Relaxed point defects in MnCu3Ta2Rb6Se4S8 (Fddd)

Each is one defect in a periodic cell, named by the atoms that it adds and removes. Nearby atoms may have rearranged, and its site needn't be the most stable one. Unless it was free, the lattice is the bulk crystal's, which may come from another functional.

One Cu vacancy (Cu11Mn4Rb24S32Se16Ta8, net moment 7 μB), relaxed in r2SCAN:
95
Lattice="0 13.6633 0 0 -20.4949 11.9782 16.9314 0 0" pbc="T T T"
Rb 3.608 -1.657 1.26
Rb 9.217 -1.607 1.298
Rb 11.948 5.023 1.298
Rb 0.625 5.072 1.26
Rb 14.806 -1.696 1.378
Rb 6.358 5.112 1.378
S 12.141 0.335 1.704
Se 0.783 0.42 1.679
S 6.397 0.43 1.674
Se 3.45 2.995 1.679
S 14.767 2.986 1.674
S 9.024 3.081 1.704
S 3.554 7.208 1.726
Se 9.248 7.244 1.688
S 14.891 7.253 1.688
S 6.273 9.826 1.688
Se 11.916 9.835 1.688
S 0.679 9.871 1.726
Cu 2.116 -5.124 2.995
Ta 4.907 -5.124 2.995
Cu 7.716 -5.124 2.995
Mn 10.582 -5.124 2.995
Cu 13.448 -5.124 2.995
Ta 16.257 -5.124 2.995
Mn 2.116 1.708 2.995
Cu 4.981 1.708 2.995
Ta 7.792 1.708 2.995
Ta 13.372 1.708 2.995
Cu 16.183 1.708 2.995
S 0.679 -6.455 4.263
S 6.273 -6.41 4.301
Se 11.916 -6.419 4.301
S 3.554 -3.792 4.263
Se 9.248 -3.828 4.301
S 14.891 -3.837 4.301
S 9.024 0.335 4.285
Se 3.45 0.42 4.31
S 14.767 0.43 4.315
Se 0.783 2.995 4.31
S 6.397 2.986 4.315
S 12.141 3.081 4.285
Rb 6.358 -1.696 4.611
Rb 14.806 5.112 4.611
Rb 0.625 -1.657 4.729
Rb 11.948 -1.607 4.691
Rb 9.217 5.023 4.691
Rb 3.608 5.072 4.729
Rb 7.82 -12.021 7.205
Rb 13.344 -11.89 7.205
Rb 16.261 -5.165 7.249
Rb 4.903 -5.083 7.249
Rb 10.582 -5.124 7.341
Rb 2.116 -11.955 7.372
S 4.913 -9.878 7.724
S 10.507 -9.862 7.713
Se 16.158 -9.839 7.677
S 2.201 -7.252 7.672
S 7.791 -7.244 7.678
Se 13.484 -7.249 7.672
S 2.032 -2.995 7.672
Se 7.68 -2.999 7.672
S 13.373 -3.003 7.678
Se 5.007 -0.409 7.677
S 10.657 -0.386 7.713
S 16.251 -0.37 7.724
Ta 0.67 -15.371 8.984
Cu 3.476 -15.371 8.984
Mn 6.343 -15.371 8.984
Cu 9.213 -15.371 8.984
Ta 12.023 -15.371 8.984
Cu 14.811 -15.371 8.984
Cu 0.756 -8.54 8.984
Ta 3.563 -8.54 8.984
Cu 6.353 -8.54 8.984
Ta 9.141 -8.54 8.984
Cu 11.951 -8.54 8.984
Mn 14.821 -8.54 8.984
S 16.251 -16.709 10.244
S 4.913 -7.201 10.244
Se 5.007 -16.67 10.29
S 10.657 -16.693 10.254
S 2.032 -14.084 10.295
Se 7.68 -14.08 10.296
S 13.373 -14.076 10.289
S 2.201 -9.827 10.295
S 7.791 -9.835 10.289
Se 13.484 -9.83 10.296
S 10.507 -7.218 10.254
Se 16.158 -7.24 10.29
Rb 10.582 -11.955 10.626
Rb 2.116 -5.124 10.596
Rb 4.903 -11.996 10.718
Rb 16.261 -11.914 10.718
Rb 13.344 -5.189 10.762
Rb 7.82 -5.059 10.762
